Relaxed structures from a DFT study of Ge on Ru's site at the coherent twin boundary on (10-11) in Ru (P63/mmc)

They can include metastable forms and reference structures, such as a clean host or a free molecule. Learned potentials proposed many of the starting structures, and made any amorphous part.

A guest at one site (GeRu251), relaxed in r2SCAN:
252
Lattice="0 -9.7272 0 9.465 4.8636 0 0 0 37.0777" pbc="T T T"
Ru 2.704 -4.61 0.816
Ru 5.412 -4.646 0.804
Ru 8.111 -4.65 0.802
Ru 1.351 0.195 0.793
Ru 4.058 0.195 0.793
Ru 6.763 0.214 0.802
Ru 9.462 0.218 0.804
Ge 2.704 -7.261 1.143
Ru 1.347 -2.402 1.146
Ru 4.061 -2.402 1.146
Ru 6.776 -2.404 1.146
Ru 9.443 -2.397 1.134
Ru 5.43 2.466 1.134
Ru 8.097 2.459 1.146
Ru 0 -0.919 2.848
Ru 5.409 -0.919 2.848
Ru 6.763 -5.767 2.855
Ru 1.351 -5.749 2.869
Ru 4.058 -5.749 2.869
Ru 2.704 -0.909 2.855
Ru 8.111 -0.903 2.855
Ru 1.35 -8.402 3.225
Ru 2.704 -3.539 3.194
Ru 5.412 -3.523 3.203
Ru 8.117 -3.527 3.198
Ru 4.058 1.325 3.225
Ru 6.756 1.337 3.198
Ru 9.462 1.341 3.203
Ru 2.704 -6.902 4.925
Ru 5.41 -6.903 4.924
Ru 1.352 -2.042 4.923
Ru 4.056 -2.042 4.923
Ru 6.761 -2.038 4.924
Ru 9.464 -2.04 4.924
Ru 8.113 2.826 4.924
Ru 0.008 -9.513 5.229
Ru 1.349 -4.652 5.249
Ru 4.06 -4.652 5.249
Ru 6.76 -4.659 5.243
Ru 2.704 0.195 5.237
Ru 5.401 0.215 5.229
Ru 8.113 0.205 5.243
Ru 1.352 -8.028 6.945
Ru -0.001 -3.169 6.943
Ru 2.704 -3.177 6.938
Ru 5.409 -3.169 6.943
Ru 8.112 -3.169 6.94
Ru 4.057 1.699 6.945
Ru 6.761 1.694 6.94
Ru 2.704 -5.758 7.327
Ru 5.41 -5.746 7.333
Ru 1.35 -0.878 7.336
Ru 4.058 -0.878 7.336
Ru 6.761 -0.881 7.333
Ru 9.463 -0.883 7.333
Ru 8.113 3.982 7.333
Ru 0.001 -9.182 9.218
Ru 1.352 -6.941 9.221
Ru 4.056 -6.941 9.221
Ru 1.352 -4.317 9.221
Ru 4.056 -4.317 9.221
Ru 6.761 -4.318 9.218
Ru 0 -2.077 9.217
Ru 2.704 -2.078 9.215
Ru 5.409 -2.077 9.217
Ru 8.113 -2.079 9.218
Ru 2.704 0.545 9.215
Ru 5.408 0.545 9.218
Ru 8.113 0.546 9.218
Ru 6.761 2.784 9.218
Ru 0 -5.748 11.105
Ru 2.704 -5.746 11.103
Ru 5.409 -5.748 11.105
Ru 1.353 -0.885 11.105
Ru 4.056 -0.885 11.105
Ru 6.761 -0.885 11.105
Ru 8.112 3.979 11.105
Ru 1.352 -8.034 11.497
Ru 0.001 -3.17 11.494
Ru 2.704 -3.169 11.494
Ru 5.408 -3.17 11.494
Ru 8.113 -3.17 11.495
Ru 4.057 1.693 11.497
Ru 6.76 1.694 11.495
Ru 0 -9.523 13.194
Ru 1.352 -4.661 13.195
Ru 4.056 -4.661 13.195
Ru 6.76 -4.661 13.194
Ru 2.704 0.204 13.193
Ru 5.409 0.204 13.194
Ru 8.113 0.203 13.194
Ru 0 -6.907 13.515
Ru 2.704 -6.907 13.515
Ru 5.408 -6.907 13.515
Ru 1.352 -2.043 13.515
Ru 4.057 -2.043 13.515
Ru 6.761 -2.043 13.515
Ru 8.113 2.82 13.515
Ru 1.352 -8.393 15.236
Ru 0 -3.529 15.236
Ru 2.704 -3.529 15.235
Ru 5.408 -3.529 15.236
Ru 8.113 -3.529 15.235
Ru 4.057 1.335 15.236
Ru 6.761 1.335 15.235
Ru 1.352 -5.771 15.582
Ru 4.057 -5.771 15.582
Ru 6.761 -5.771 15.582
Ru 0 -0.908 15.582
Ru 2.704 -0.908 15.581
Ru 5.408 -0.908 15.582
Ru 8.113 -0.907 15.582
Ru 0 -7.266 17.289
Ru 2.704 -7.266 17.288
Ru 1.352 -2.403 17.289
Ru 4.057 -2.403 17.289
Ru 6.761 -2.403 17.289
Ru 5.408 2.461 17.289
Ru 8.113 2.461 17.289
Ru 0 -4.647 17.63
Ru 2.704 -4.647 17.63
Ru 5.409 -4.647 17.63
Ru 8.113 -4.647 17.63
Ru 1.352 0.216 17.63
Ru 4.056 0.216 17.63
Ru 6.761 0.216 17.63
Ru 1.352 -6.138 19.343
Ru 4.057 -6.138 19.343
Ru 6.761 -6.138 19.343
Ru 0 -1.274 19.343
Ru 2.704 -1.274 19.343
Ru 5.408 -1.274 19.343
Ru 8.113 -1.274 19.343
Ru 0 -8.383 19.684
Ru 1.352 -3.519 19.684
Ru 4.056 -3.519 19.684
Ru 6.761 -3.519 19.684
Ru 2.704 1.345 19.684
Ru 5.408 1.345 19.684
Ru 8.113 1.345 19.684
Ru 0 -5.014 21.391
Ru 2.704 -5.013 21.391
Ru 5.409 -5.014 21.391
Ru 8.113 -5.014 21.391
Ru 1.352 -0.15 21.391
Ru 4.056 -0.15 21.391
Ru 6.761 -0.15 21.391
Ru 1.352 -7.256 21.738
Ru 4.056 -7.256 21.738
Ru 0 -2.393 21.738
Ru 2.704 -2.392 21.737
Ru 5.409 -2.393 21.738
Ru 8.113 -2.392 21.737
Ru 6.761 2.471 21.737
Ru 0 -8.742 23.458
Ru 1.352 -3.878 23.458
Ru 4.056 -3.878 23.458
Ru 6.761 -3.878 23.458
Ru 2.704 0.986 23.458
Ru 5.408 0.985 23.458
Ru 8.113 0.986 23.458
Ru 0 -6.125 23.779
Ru 2.704 -6.125 23.778
Ru 5.409 -6.125 23.779
Ru 1.352 -1.261 23.779
Ru 4.056 -1.261 23.779
Ru 6.761 -1.261 23.778
Ru 8.113 3.603 23.778
Ru 1.353 -7.615 25.478
Ru 4.056 -7.615 25.478
Ru -0.001 -2.752 25.477
Ru 2.704 -2.751 25.478
Ru 5.409 -2.752 25.477
Ru 8.113 -2.751 25.478
Ru 6.76 2.112 25.478
Ru 1.352 -5.036 25.868
Ru 4.056 -5.036 25.868
Ru 6.761 -5.037 25.868
Ru 0 -0.174 25.869
Ru 2.704 -0.173 25.868
Ru 5.408 -0.174 25.869
Ru 8.112 -0.173 25.868
Ru 1.352 -8.707 27.754
Ru -0.001 -6.467 27.756
Ru 2.704 -6.466 27.754
Ru 5.409 -6.467 27.756
Ru 0 -3.843 27.755
Ru 2.704 -3.843 27.754
Ru 5.408 -3.843 27.755
Ru 8.112 -3.843 27.754
Ru 1.353 -1.604 27.754
Ru 4.056 -1.604 27.754
Ru 6.761 -1.603 27.753
Ru 4.056 1.02 27.754
Ru 6.761 1.021 27.754
Ru 8.113 3.261 27.753
Ru 1.352 -5.038 29.64
Ru 4.057 -5.038 29.64
Ru 6.761 -5.038 29.64
Ru 0 -0.173 29.641
Ru 2.704 -0.176 29.64
Ru 5.408 -0.173 29.641
Ru 8.113 -0.175 29.64
Ru 1.351 -7.616 30.031
Ru 4.057 -7.616 30.031
Ru 0.001 -2.754 30.033
Ru 2.704 -2.754 30.031
Ru 5.408 -2.754 30.033
Ru 8.112 -2.75 30.03
Ru 6.761 2.113 30.03
Ru -0.001 -6.126 31.732
Ru 2.704 -6.128 31.729
Ru 5.409 -6.126 31.732
Ru 1.352 -1.264 31.728
Ru 4.057 -1.264 31.728
Ru 6.761 -1.264 31.731
Ru 8.112 3.6 31.731
Ru 1.352 -3.883 32.048
Ru 4.057 -3.883 32.048
Ru 9.463 -3.881 32.05
Ru 5.41 0.983 32.05
Ru 6.759 -3.879 32.051
Ru 2.704 0.989 32.053
Ru 8.114 0.985 32.051
Ru 1.351 -7.264 33.766
Ru 4.057 -7.264 33.766
Ru 0 -2.39 33.776
Ru 2.704 -2.394 33.771
Ru 5.409 -2.39 33.776
Ru 8.112 -2.394 33.77
Ru 6.762 2.469 33.77
Ru 0.012 -5.025 34.129
Ru 2.704 -5.007 34.127
Ru 5.397 -5.025 34.129
Ru 8.114 -5.013 34.117
Ru 1.347 -0.158 34.112
Ru 4.062 -0.158 34.112
Ru 6.759 -0.149 34.117
Ru 1.352 -3.517 35.827
Ru 4.057 -3.517 35.827
Ru 6.761 -3.521 35.824
Ru 9.463 -3.522 35.824
Ru 2.704 1.32 35.808
Ru 5.41 1.341 35.824
Ru 8.112 1.343 35.824
Ru 1.332 -6.135 36.153
Ru 4.076 -6.135 36.153
Ru 6.759 -6.141 36.165
Ru 2.704 -1.264 36.174
Ru 5.41 -1.279 36.163
Ru 8.114 -1.277 36.165
Ru 9.464 3.584 36.163

A guest at one site (GeRu251), relaxed in r2SCAN:
252
Lattice="0 -9.7272 0 9.465 4.8636 0 0 0 37.0777" pbc="T T T"
Ru 8.092 -4.653 0.814
Ru 2.709 -4.649 0.803
Ru 5.424 -4.646 0.804
Ge 1.352 0.211 0.807
Ru 4.077 0.21 0.814
Ru 6.745 0.218 0.804
Ru 9.46 0.215 0.803
Ru 1.352 -2.438 1.132
Ru 4.059 -2.405 1.146
Ru 6.76 -2.401 1.147
Ru 5.409 2.463 1.147
Ru 8.11 2.459 1.146
Ru -0.001 -7.245 1.157
Ru 2.705 -7.245 1.157
Ru 1.352 -5.781 2.846
Ru 4.058 -5.767 2.857
Ru 6.761 -5.769 2.855
Ru 2.724 -0.911 2.869
Ru 5.408 -0.905 2.855
Ru 8.111 -0.904 2.857
Ru 9.445 3.952 2.869
Ru 1.352 -8.367 3.219
Ru 0 -3.531 3.199
Ru 2.705 -3.531 3.199
Ru 5.409 -3.527 3.202
Ru 8.112 -3.527 3.202
Ru 4.058 1.337 3.202
Ru 6.76 1.337 3.202
Ru 2.71 -6.899 4.928
Ru 5.406 -6.907 4.923
Ru 1.352 -2.051 4.914
Ru 4.044 -2.033 4.911
Ru 6.764 -2.044 4.923
Ru 9.459 -2.036 4.928
Ru 8.125 2.831 4.911
Ru 0 -9.517 5.247
Ru 1.352 -4.66 5.243
Ru 4.057 -4.663 5.237
Ru 6.759 -4.66 5.244
Ru 2.704 0.21 5.247
Ru 5.41 0.204 5.244
Ru 8.112 0.201 5.237
Ru 1.352 -8.036 6.94
Ru -0.001 -3.166 6.944
Ru 2.705 -3.166 6.944
Ru 5.406 -3.17 6.94
Ru 8.112 -3.169 6.942
Ru 4.058 1.695 6.942
Ru 6.763 1.694 6.94
Ru 0 -5.744 7.334
Ru 2.704 -5.744 7.334
Ru 5.409 -5.747 7.331
Ru 1.352 -0.881 7.335
Ru 4.057 -0.886 7.33
Ru 6.76 -0.883 7.331
Ru 8.112 3.978 7.33
Ru 0 -9.181 9.219
Ru 1.352 -6.94 9.217
Ru 4.056 -6.941 9.218
Ru 1.352 -4.316 9.219
Ru 4.056 -4.317 9.214
Ru 6.761 -4.319 9.22
Ru -0.001 -2.077 9.219
Ru 2.705 -2.077 9.219
Ru 5.41 -2.078 9.218
Ru 8.113 -2.078 9.218
Ru 2.704 0.547 9.219
Ru 5.408 0.545 9.22
Ru 8.113 0.547 9.214
Ru 6.759 2.786 9.218
Ru 0 -5.748 11.106
Ru 2.704 -5.748 11.106
Ru 5.409 -5.748 11.105
Ru 1.352 -0.884 11.105
Ru 4.057 -0.882 11.103
Ru 6.76 -0.885 11.105
Ru 8.112 3.981 11.103
Ru 1.352 -8.033 11.495
Ru 0 -3.17 11.495
Ru 2.704 -3.17 11.495
Ru 5.408 -3.171 11.495
Ru 8.113 -3.168 11.496
Ru 4.057 1.695 11.496
Ru 6.761 1.693 11.495
Ru 0 -9.524 13.194
Ru 1.352 -4.66 13.194
Ru 4.056 -4.659 13.194
Ru 6.76 -4.66 13.194
Ru 2.704 0.204 13.194
Ru 5.409 0.203 13.194
Ru 8.113 0.204 13.194
Ru 0 -6.906 13.514
Ru 2.704 -6.906 13.514
Ru 5.409 -6.907 13.515
Ru 1.352 -2.043 13.514
Ru 4.057 -2.043 13.514
Ru 6.761 -2.043 13.515
Ru 8.113 2.821 13.514
Ru 1.352 -8.393 15.235
Ru 0 -3.529 15.235
Ru 2.704 -3.529 15.235
Ru 5.409 -3.529 15.236
Ru 8.113 -3.529 15.235
Ru 4.056 1.335 15.235
Ru 6.761 1.335 15.236
Ru 1.352 -5.771 15.582
Ru 4.057 -5.771 15.581
Ru 6.761 -5.771 15.582
Ru 0 -0.907 15.582
Ru 2.704 -0.907 15.582
Ru 5.409 -0.907 15.582
Ru 8.113 -0.907 15.581
Ru 0 -7.266 17.289
Ru 2.704 -7.266 17.289
Ru 1.352 -2.402 17.288
Ru 4.056 -2.402 17.288
Ru 6.761 -2.403 17.289
Ru 5.409 2.461 17.289
Ru 8.113 2.461 17.288
Ru 0 -4.647 17.629
Ru 2.704 -4.647 17.629
Ru 5.408 -4.647 17.629
Ru 8.113 -4.647 17.63
Ru 1.352 0.216 17.63
Ru 4.056 0.217 17.63
Ru 6.761 0.216 17.629
Ru 1.352 -6.137 19.343
Ru 4.056 -6.137 19.343
Ru 6.761 -6.137 19.343
Ru 0 -1.274 19.343
Ru 2.704 -1.274 19.343
Ru 5.409 -1.274 19.343
Ru 8.113 -1.274 19.343
Ru 0 -8.382 19.684
Ru 1.352 -3.518 19.684
Ru 4.056 -3.519 19.684
Ru 6.761 -3.518 19.684
Ru 2.704 1.345 19.684
Ru 5.409 1.345 19.684
Ru 8.113 1.345 19.684
Ru 0 -5.014 21.391
Ru 2.704 -5.014 21.391
Ru 5.409 -5.014 21.391
Ru 8.113 -5.013 21.391
Ru 6.761 -0.15 21.391
Ru 1.352 -0.15 21.391
Ru 4.056 -0.15 21.391
Ru 1.352 -7.256 21.738
Ru 4.056 -7.256 21.737
Ru 0 -2.392 21.737
Ru 2.704 -2.392 21.737
Ru 5.409 -2.392 21.737
Ru 8.113 -2.392 21.737
Ru 6.761 2.472 21.737
Ru 0 -8.741 23.458
Ru 1.352 -3.878 23.458
Ru 4.056 -3.878 23.458
Ru 6.761 -3.878 23.458
Ru 2.704 0.986 23.458
Ru 5.409 0.986 23.458
Ru 8.113 0.986 23.458
Ru 0 -6.124 23.778
Ru 2.704 -6.124 23.778
Ru 5.408 -6.124 23.778
Ru 1.352 -1.261 23.779
Ru 4.057 -1.261 23.779
Ru 6.761 -1.261 23.778
Ru 8.113 3.602 23.779
Ru 1.352 -7.614 25.477
Ru 4.056 -7.615 25.477
Ru 0 -2.752 25.478
Ru 2.705 -2.752 25.478
Ru 5.409 -2.751 25.477
Ru 8.113 -2.752 25.477
Ru 6.761 2.113 25.477
Ru 1.352 -5.036 25.868
Ru 4.056 -5.037 25.868
Ru 6.76 -5.037 25.867
Ru 0 -0.174 25.868
Ru 2.704 -0.174 25.868
Ru 5.409 -0.173 25.867
Ru 8.113 -0.174 25.868
Ru 1.352 -8.706 27.754
Ru 2.706 -6.467 27.756
Ru 5.408 -6.466 27.754
Ru 0.001 -3.843 27.754
Ru 2.704 -3.843 27.754
Ru 5.408 -3.843 27.754
Ru 8.112 -3.844 27.754
Ru 1.352 -1.602 27.755
Ru 4.056 -1.604 27.752
Ru 6.761 -1.603 27.754
Ru 9.464 -1.603 27.756
Ru 4.057 1.019 27.754
Ru 6.761 1.021 27.754
Ru 8.114 3.26 27.752
Ru 1.352 -5.038 29.642
Ru 4.056 -5.038 29.642
Ru 6.761 -5.036 29.64
Ru 0 -0.173 29.639
Ru 2.704 -0.173 29.639
Ru 5.409 -0.173 29.64
Ru 8.113 -0.175 29.642
Ru 1.352 -7.614 30.031
Ru 4.056 -7.616 30.03
Ru 0 -2.751 30.031
Ru 2.704 -2.751 30.031
Ru 5.41 -2.753 30.031
Ru 8.113 -2.752 30.03
Ru 6.759 2.11 30.031
Ru 2.706 -6.129 31.727
Ru 5.407 -6.126 31.729
Ru 1.352 -1.257 31.734
Ru 4.058 -1.264 31.73
Ru 6.762 -1.263 31.729
Ru 9.463 -1.266 31.727
Ru 8.111 3.599 31.73
Ru -0.001 -8.748 32.048
Ru 4.056 -3.881 32.049
Ru 2.705 0.979 32.048
Ru 8.113 0.983 32.049
Ru 1.352 -3.874 32.053
Ru 6.761 -3.88 32.052
Ru 5.408 0.984 32.052
Ru 4.048 -7.268 33.785
Ru 1.352 -7.247 33.777
Ru 2.707 -2.399 33.764
Ru 5.407 -2.394 33.771
Ru 8.121 -2.405 33.785
Ru 6.762 2.47 33.771
Ru 9.462 2.464 33.764
Ru 0 -5.014 34.117
Ru 2.704 -5.014 34.117
Ru 5.409 -5.019 34.116
Ru 8.112 -5.018 34.115
Ru 1.352 -0.156 34.115
Ru 4.057 -0.154 34.115
Ru 6.761 -0.155 34.116
Ru 1.352 -3.512 35.833
Ru 4.06 -3.525 35.824
Ru 6.767 -3.521 35.827
Ru 9.462 -3.51 35.801
Ru 5.403 1.342 35.827
Ru 8.11 1.339 35.824
Ru 2.707 1.353 35.801
Ru 1.352 -6.137 36.166
Ru 4.057 -6.127 36.173
Ru 6.758 -6.143 36.166
Ru 2.705 -1.299 36.153
Ru 5.411 -1.28 36.166
Ru 8.112 -1.263 36.173
Ru 9.464 3.564 36.153
